Relaxed structures from a DFT study of the reaction Sb(CH3)3(g) → Sb(CH3)2* + CH3* (dissociative adsorption) at two neighbouring rebonded atoms at a step's foot (bare Si and bare Si) on otherwise H-covered Si(001)-2×1 with rebonded SB steps

They can include metastable forms and reference structures, such as a clean host or a free molecule. Learned potentials proposed many of the starting structures, and made any amorphous part.

A slab (C3H99SbSi204), relaxed in r2SCAN+rVV10 with the first 128 atoms held:
307
Lattice="15.3748 0 0 0 30.7495 0 0 0 25" pbc="T T F"
H 1.922 0.789 6
H 5.766 0.789 6
H 9.609 0.789 6
H 13.453 0.789 6
H 1.922 3.055 6
H 5.766 3.055 6
H 9.609 3.055 6
H 13.453 3.055 6
H 1.922 4.633 6
H 5.766 4.633 6
H 9.609 4.633 6
H 13.453 4.633 6
H 1.922 6.899 6
H 5.766 6.899 6
H 9.609 6.899 6
H 13.453 6.899 6
H 1.922 8.476 6
H 5.766 8.476 6
H 9.609 8.476 6
H 13.453 8.476 6
H 1.922 10.742 6
H 5.766 10.742 6
H 9.609 10.742 6
H 13.453 10.742 6
H 1.922 12.32 6
H 5.766 12.32 6
H 9.609 12.32 6
H 13.453 12.32 6
H 1.922 14.586 6
H 5.766 14.586 6
H 9.609 14.586 6
H 13.453 14.586 6
H 1.922 16.164 6
H 5.766 16.164 6
H 9.609 16.164 6
H 13.453 16.164 6
H 1.922 18.43 6
H 5.766 18.43 6
H 9.609 18.43 6
H 13.453 18.43 6
H 1.922 20.007 6
H 5.766 20.007 6
H 9.609 20.007 6
H 13.453 20.007 6
H 1.922 22.273 6
H 5.766 22.273 6
H 9.609 22.273 6
H 13.453 22.273 6
H 1.922 23.851 6
H 5.766 23.851 6
H 9.609 23.851 6
H 13.453 23.851 6
H 1.922 26.117 6
H 5.766 26.117 6
H 9.609 26.117 6
H 13.453 26.117 6
H 1.922 27.695 6
H 5.766 27.695 6
H 9.609 27.695 6
H 13.453 27.695 6
H 1.922 29.961 6
H 5.766 29.961 6
H 9.609 29.961 6
H 13.453 29.961 6
Si 1.922 1.922 6.968
Si 5.766 1.922 6.968
Si 9.609 1.922 6.968
Si 13.453 1.922 6.968
Si 1.922 5.766 6.968
Si 5.766 5.766 6.968
Si 9.609 5.766 6.968
Si 13.453 5.766 6.968
Si 1.922 9.609 6.968
Si 5.766 9.609 6.968
Si 9.609 9.609 6.968
Si 13.453 9.609 6.968
Si 1.922 13.453 6.968
Si 5.766 13.453 6.968
Si 9.609 13.453 6.968
Si 13.453 13.453 6.968
Si 1.922 17.297 6.968
Si 5.766 17.297 6.968
Si 9.609 17.297 6.968
Si 13.453 17.297 6.968
Si 1.922 21.14 6.968
Si 5.766 21.14 6.968
Si 9.609 21.14 6.968
Si 13.453 21.14 6.968
Si 1.922 24.984 6.968
Si 5.766 24.984 6.968
Si 9.609 24.984 6.968
Si 13.453 24.984 6.968
Si 1.922 28.828 6.968
Si 5.766 28.828 6.968
Si 9.609 28.828 6.968
Si 13.453 28.828 6.968
Si 0 1.922 8.327
Si 3.844 1.922 8.327
Si 7.687 1.922 8.327
Si 11.531 1.922 8.327
Si 0 5.766 8.327
Si 3.844 5.766 8.327
Si 7.687 5.766 8.327
Si 11.531 5.766 8.327
Si 0 9.609 8.327
Si 3.844 9.609 8.327
Si 7.687 9.609 8.327
Si 11.531 9.609 8.327
Si 0 13.453 8.327
Si 3.844 13.453 8.327
Si 7.687 13.453 8.327
Si 11.531 13.453 8.327
Si 0 17.297 8.327
Si 3.844 17.297 8.327
Si 7.687 17.297 8.327
Si 11.531 17.297 8.327
Si 0 21.14 8.327
Si 3.844 21.14 8.327
Si 7.687 21.14 8.327
Si 11.531 21.14 8.327
Si 0 24.984 8.327
Si 3.844 24.984 8.327
Si 7.687 24.984 8.327
Si 11.531 24.984 8.327
Si 0 28.828 8.327
Si 3.844 28.828 8.327
Si 7.687 28.828 8.327
Si 11.531 28.828 8.327
Si 0.004 3.843 9.629
Si 3.846 3.844 9.629
Si 7.688 3.844 9.63
Si 11.53 3.844 9.63
Si 3.874 11.526 9.621
Si 7.651 11.53 9.609
Si 11.544 11.527 9.615
Si 15.359 11.524 9.618
Si 3.863 26.911 9.616
Si 7.668 26.911 9.615
Si 11.55 26.91 9.616
Si 15.355 26.91 9.616
Si 3.872 15.379 9.67
Si 7.659 15.38 9.669
Si 11.553 15.379 9.669
Si 15.353 15.38 9.669
Si 3.877 19.218 9.71
Si 7.654 19.218 9.71
Si 11.563 19.218 9.711
Si 15.342 19.218 9.711
Si 3.868 23.056 9.668
Si 7.662 23.056 9.669
Si 11.556 23.056 9.669
Si 15.35 23.056 9.669
Si 0.006 7.717 9.792
Si 3.858 7.721 9.8
Si 7.677 7.716 9.794
Si 11.525 7.719 9.793
Si -0.001 30.719 9.794
Si 3.846 30.719 9.794
Si 7.685 30.719 9.794
Si 11.533 30.719 9.794
Si 9.593 11.504 10.849
Si 1.925 3.844 10.945
Si 5.768 3.848 10.946
Si 9.609 3.847 10.947
Si 13.455 3.837 10.94
Si 1.929 11.496 10.867
Si 1.922 26.939 10.869
Si 9.609 26.94 10.869
Si 5.77 11.563 10.979
Si 13.449 11.577 10.957
Si 1.925 15.377 10.954
Si 9.605 15.379 10.952
Si 1.922 19.216 11.006
Si 9.608 19.217 11.006
Si 1.922 23.055 10.953
Si 9.609 23.055 10.953
Si 5.765 26.857 10.958
Si 13.453 26.856 10.958
Si 5.767 15.414 11.079
Si 13.452 15.427 11.069
Si 5.765 23.008 11.073
Si 13.453 23.007 11.073
Si 1.928 7.76 11.232
Si 9.601 7.774 11.229
Si 13.453 7.764 11.23
Si 5.765 19.215 11.173
Si 13.452 19.216 11.174
Si 1.923 30.678 11.235
Si 5.766 30.66 11.245
Si 9.609 30.678 11.233
Si 13.454 30.656 11.244
Si 5.772 7.808 11.266
Si 1.934 13.389 12.164
Si 9.573 13.39 12.156
Si 1.922 25.042 12.161
Si 9.609 25.042 12.161
Si 5.786 13.458 12.349
Si 13.464 13.467 12.336
Si 1.924 17.266 12.304
Si 9.604 17.267 12.303
Si 1.922 21.166 12.304
Si 9.608 21.167 12.304
Si 5.766 24.966 12.337
Si 13.453 24.965 12.338
Si 1.925 2.009 12.429
Si 5.767 2.005 12.425
Si 9.608 2.009 12.427
Si 13.456 2 12.425
Si 1.928 5.68 12.427
Si 5.768 5.696 12.421
Si 9.605 5.69 12.426
Si 13.46 5.679 12.42
Si 1.943 9.848 12.524
Si 9.458 9.868 12.499
Si 1.922 28.587 12.525
Si 9.609 28.588 12.526
Si 5.859 9.899 12.612
Si 13.478 9.854 12.554
Si 5.767 17.268 12.552
Si 13.453 17.268 12.557
Si 5.765 21.162 12.554
Si 13.453 21.162 12.556
Si 5.766 28.558 12.559
Si 13.453 28.555 12.56
Si 11.447 10.656 13.543
Si 11.458 13.168 13.533
Si 0.001 2.636 13.642
Si 3.848 2.641 13.642
Si 7.686 2.639 13.643
Si 11.534 2.632 13.636
Si 0.004 5.047 13.637
Si 11.535 5.041 13.624
Si 3.852 5.052 13.639
Si 7.684 5.051 13.64
Si 0.07 13.135 13.568
Si 3.794 13.121 13.568
Si 7.752 13.058 13.596
Si 0.063 25.302 13.567
Si 3.782 25.302 13.567
Si 7.75 25.302 13.567
Si 11.469 25.302 13.567
Si 0.042 10.637 13.732
Si 3.855 10.616 13.732
Si 0.024 27.8 13.736
Si 3.821 27.801 13.736
Si 7.711 27.801 13.736
Si 11.507 27.801 13.736
Si 0.117 17.179 13.803
Si 3.731 17.177 13.802
Si 7.799 17.174 13.805
Si 11.413 17.182 13.801
Si 0.116 21.255 13.803
Si 3.729 21.254 13.803
Si 7.802 21.254 13.804
Si 11.415 21.255 13.803
Si 7.726 10.519 14.061
Si 8.373 15.041 14.876
Si 0.721 15.069 14.901
Si 3.141 15.059 14.895
Si 10.792 15.074 14.897
Si 0.712 23.368 14.899
Si 3.133 23.368 14.899
Si 8.398 23.368 14.899
Si 10.818 23.368 14.9
H -0.001 2.114 15.041
H 3.847 2.115 15.04
H 7.688 2.113 15.041
H 11.534 2.119 15.04
H 3.846 5.576 15.038
H 7.689 5.572 15.042
H 11.558 5.556 15.031
H 15.369 5.577 15.036
Si 0.716 19.217 14.98
Si 3.131 19.215 14.978
Si 8.398 19.214 14.978
Si 10.812 19.218 14.981
H 0.052 10.138 15.142
H 3.794 10.14 15.148
H 0.039 28.293 15.146
H 3.805 28.293 15.146
H 7.727 28.293 15.146
H 11.492 28.293 15.146
H 10.195 7.338 15.62
Sb 11.083 9.854 15.977
H 8.844 8.417 16.064
C 9.87 8.134 16.288
H 0.233 15.065 16.314
H 3.617 15.069 16.312
H 7.918 15.07 16.302
H 11.294 15.051 16.307
H 0.228 23.368 16.313
H 3.616 23.369 16.313
H 7.915 23.369 16.313
H 11.302 23.369 16.314
H 0.223 19.217 16.39
H 3.622 19.217 16.389
H 7.908 19.22 16.39
H 11.307 19.217 16.391
H 13.33 8.469 16.487
H 9.243 11.572 16.862
C 12.881 9.32 16.996
H 13.576 10.157 16.979
C 10.239 11.345 17.239
H 10.866 12.235 17.202
H 9.978 7.819 17.326
H 12.635 9.054 18.023
H 10.186 10.961 18.256

A slab (C3H99SbSi204), relaxed in r2SCAN+rVV10 with the first 128 atoms held:
307
Lattice="15.3748 0 0 0 30.7495 0 0 0 25" pbc="T T F"
H 1.922 0.789 6
H 5.766 0.789 6
H 9.609 0.789 6
H 13.453 0.789 6
H 1.922 3.055 6
H 5.766 3.055 6
H 9.609 3.055 6
H 13.453 3.055 6
H 1.922 4.633 6
H 5.766 4.633 6
H 9.609 4.633 6
H 13.453 4.633 6
H 1.922 6.899 6
H 5.766 6.899 6
H 9.609 6.899 6
H 13.453 6.899 6
H 1.922 8.476 6
H 5.766 8.476 6
H 9.609 8.476 6
H 13.453 8.476 6
H 1.922 10.742 6
H 5.766 10.742 6
H 9.609 10.742 6
H 13.453 10.742 6
H 1.922 12.32 6
H 5.766 12.32 6
H 9.609 12.32 6
H 13.453 12.32 6
H 1.922 14.586 6
H 5.766 14.586 6
H 9.609 14.586 6
H 13.453 14.586 6
H 1.922 16.164 6
H 5.766 16.164 6
H 9.609 16.164 6
H 13.453 16.164 6
H 1.922 18.43 6
H 5.766 18.43 6
H 9.609 18.43 6
H 13.453 18.43 6
H 1.922 20.007 6
H 5.766 20.007 6
H 9.609 20.007 6
H 13.453 20.007 6
H 1.922 22.273 6
H 5.766 22.273 6
H 9.609 22.273 6
H 13.453 22.273 6
H 1.922 23.851 6
H 5.766 23.851 6
H 9.609 23.851 6
H 13.453 23.851 6
H 1.922 26.117 6
H 5.766 26.117 6
H 9.609 26.117 6
H 13.453 26.117 6
H 1.922 27.695 6
H 5.766 27.695 6
H 9.609 27.695 6
H 13.453 27.695 6
H 1.922 29.961 6
H 5.766 29.961 6
H 9.609 29.961 6
H 13.453 29.961 6
Si 1.922 1.922 6.968
Si 5.766 1.922 6.968
Si 9.609 1.922 6.968
Si 13.453 1.922 6.968
Si 1.922 5.766 6.968
Si 5.766 5.766 6.968
Si 9.609 5.766 6.968
Si 13.453 5.766 6.968
Si 1.922 9.609 6.968
Si 5.766 9.609 6.968
Si 9.609 9.609 6.968
Si 13.453 9.609 6.968
Si 1.922 13.453 6.968
Si 5.766 13.453 6.968
Si 9.609 13.453 6.968
Si 13.453 13.453 6.968
Si 1.922 17.297 6.968
Si 5.766 17.297 6.968
Si 9.609 17.297 6.968
Si 13.453 17.297 6.968
Si 1.922 21.14 6.968
Si 5.766 21.14 6.968
Si 9.609 21.14 6.968
Si 13.453 21.14 6.968
Si 1.922 24.984 6.968
Si 5.766 24.984 6.968
Si 9.609 24.984 6.968
Si 13.453 24.984 6.968
Si 1.922 28.828 6.968
Si 5.766 28.828 6.968
Si 9.609 28.828 6.968
Si 13.453 28.828 6.968
Si 0 1.922 8.327
Si 3.844 1.922 8.327
Si 7.687 1.922 8.327
Si 11.531 1.922 8.327
Si 0 5.766 8.327
Si 3.844 5.766 8.327
Si 7.687 5.766 8.327
Si 11.531 5.766 8.327
Si 0 9.609 8.327
Si 3.844 9.609 8.327
Si 7.687 9.609 8.327
Si 11.531 9.609 8.327
Si 0 13.453 8.327
Si 3.844 13.453 8.327
Si 7.687 13.453 8.327
Si 11.531 13.453 8.327
Si 0 17.297 8.327
Si 3.844 17.297 8.327
Si 7.687 17.297 8.327
Si 11.531 17.297 8.327
Si 0 21.14 8.327
Si 3.844 21.14 8.327
Si 7.687 21.14 8.327
Si 11.531 21.14 8.327
Si 0 24.984 8.327
Si 3.844 24.984 8.327
Si 7.687 24.984 8.327
Si 11.531 24.984 8.327
Si 0 28.828 8.327
Si 3.844 28.828 8.327
Si 7.687 28.828 8.327
Si 11.531 28.828 8.327
Si 0.004 3.843 9.629
Si 3.846 3.844 9.63
Si 7.688 3.844 9.63
Si 11.53 3.844 9.63
Si 3.875 11.526 9.621
Si 7.651 11.53 9.609
Si 11.543 11.527 9.614
Si 15.359 11.524 9.619
Si 3.863 26.91 9.615
Si 7.668 26.91 9.615
Si 11.551 26.91 9.616
Si 15.355 26.91 9.616
Si 3.872 15.379 9.669
Si 7.658 15.38 9.668
Si 11.553 15.379 9.668
Si 15.353 15.38 9.669
Si 3.877 19.218 9.71
Si 7.654 19.218 9.71
Si 11.563 19.218 9.711
Si 15.342 19.218 9.711
Si 3.869 23.056 9.668
Si 7.662 23.056 9.668
Si 11.556 23.056 9.669
Si 15.35 23.056 9.669
Si 0.005 7.718 9.792
Si 3.858 7.721 9.801
Si 7.677 7.716 9.795
Si 11.524 7.719 9.793
Si -0.001 30.719 9.794
Si 3.846 30.719 9.794
Si 7.685 30.719 9.794
Si 11.533 30.719 9.794
Si 9.593 11.502 10.849
Si 1.925 3.844 10.945
Si 5.767 3.848 10.947
Si 9.609 3.847 10.947
Si 13.455 3.838 10.94
Si 1.929 11.495 10.867
Si 1.922 26.939 10.869
Si 9.609 26.939 10.869
Si 5.77 11.56 10.98
Si 13.447 11.576 10.958
Si 1.925 15.377 10.953
Si 9.605 15.379 10.951
Si 1.922 19.216 11.006
Si 9.608 19.217 11.006
Si 1.922 23.055 10.953
Si 9.609 23.055 10.953
Si 5.766 26.857 10.958
Si 13.453 26.856 10.958
Si 5.767 15.413 11.079
Si 13.453 15.428 11.067
Si 5.765 23.007 11.073
Si 13.453 23.007 11.073
Si 1.928 7.76 11.232
Si 9.601 7.774 11.229
Si 13.452 7.765 11.232
Si 5.765 19.215 11.173
Si 13.452 19.216 11.174
Si 1.923 30.678 11.234
Si 5.766 30.659 11.245
Si 9.609 30.678 11.233
Si 13.454 30.656 11.244
Si 5.772 7.808 11.266
Si 1.934 13.389 12.164
Si 9.572 13.39 12.152
Si 1.922 25.042 12.161
Si 9.609 25.042 12.161
Si 5.786 13.456 12.349
Si 13.464 13.469 12.334
Si 1.924 17.266 12.303
Si 9.603 17.266 12.303
Si 1.922 21.166 12.303
Si 9.608 21.166 12.304
Si 5.766 24.965 12.337
Si 13.453 24.965 12.338
Si 1.925 2.009 12.428
Si 5.767 2.005 12.425
Si 9.607 2.009 12.426
Si 13.456 2 12.425
Si 1.927 5.68 12.427
Si 5.768 5.696 12.422
Si 9.605 5.69 12.426
Si 13.459 5.679 12.42
Si 1.944 9.848 12.524
Si 9.459 9.868 12.498
Si 1.922 28.587 12.525
Si 9.609 28.587 12.525
Si 5.859 9.897 12.613
Si 13.476 9.856 12.559
Si 5.767 17.266 12.552
Si 13.453 17.268 12.556
Si 5.765 21.162 12.554
Si 13.453 21.162 12.556
Si 5.766 28.557 12.559
Si 13.453 28.555 12.56
Si 11.444 10.662 13.547
Si 11.457 13.17 13.527
Si 0.001 2.636 13.641
Si 3.848 2.64 13.642
Si 7.686 2.639 13.642
Si 11.533 2.631 13.636
Si 0.004 5.047 13.637
Si 11.535 5.041 13.625
Si 3.852 5.051 13.639
Si 7.684 5.05 13.64
Si 0.07 13.136 13.567
Si 3.794 13.12 13.567
Si 7.752 13.054 13.594
Si 0.062 25.302 13.567
Si 3.782 25.302 13.567
Si 7.749 25.302 13.567
Si 11.468 25.302 13.567
Si 0.043 10.638 13.733
Si 3.855 10.615 13.733
Si 0.024 27.8 13.736
Si 3.82 27.801 13.736
Si 7.711 27.801 13.736
Si 11.507 27.8 13.736
Si 0.117 17.18 13.803
Si 3.731 17.176 13.802
Si 7.8 17.171 13.806
Si 11.412 17.182 13.8
Si 0.116 21.254 13.803
Si 3.729 21.254 13.803
Si 7.802 21.253 13.803
Si 11.415 21.254 13.803
Si 7.727 10.514 14.058
Si 8.373 15.036 14.875
Si 0.72 15.069 14.9
Si 3.141 15.058 14.895
Si 10.792 15.073 14.894
Si 0.712 23.368 14.9
Si 3.133 23.367 14.899
Si 8.398 23.367 14.899
Si 10.818 23.368 14.9
H 0 2.113 15.04
H 3.846 2.114 15.04
H 7.689 2.113 15.04
H 11.534 2.118 15.039
H 3.845 5.575 15.039
H 7.691 5.57 15.043
H 11.557 5.554 15.032
H 15.369 5.576 15.036
Si 0.716 19.217 14.98
Si 3.131 19.215 14.978
Si 8.397 19.212 14.978
Si 10.812 19.217 14.98
H 0.053 10.14 15.144
H 3.793 10.141 15.149
H 0.04 28.292 15.146
H 3.804 28.292 15.146
H 7.727 28.293 15.146
H 11.492 28.292 15.146
H 10.284 7.377 15.685
Sb 11.062 9.934 16
H 8.896 8.397 16.152
H 11.295 15.047 16.304
H 0.233 15.066 16.314
H 3.617 15.068 16.312
H 7.92 15.064 16.302
H 0.228 23.368 16.313
H 3.616 23.368 16.313
H 7.915 23.369 16.313
H 11.302 23.368 16.314
C 9.939 8.162 16.356
H 0.223 19.217 16.39
H 3.622 19.217 16.389
H 7.908 19.218 16.389
H 11.307 19.216 16.39
H 13.403 8.746 16.619
H 9.131 11.61 16.765
H 13.489 10.467 17.045
C 12.868 9.574 17.08
H 10.717 12.337 17.148
C 10.118 11.428 17.185
H 10.082 7.858 17.392
H 12.618 9.331 18.112
H 10.04 11.067 18.21
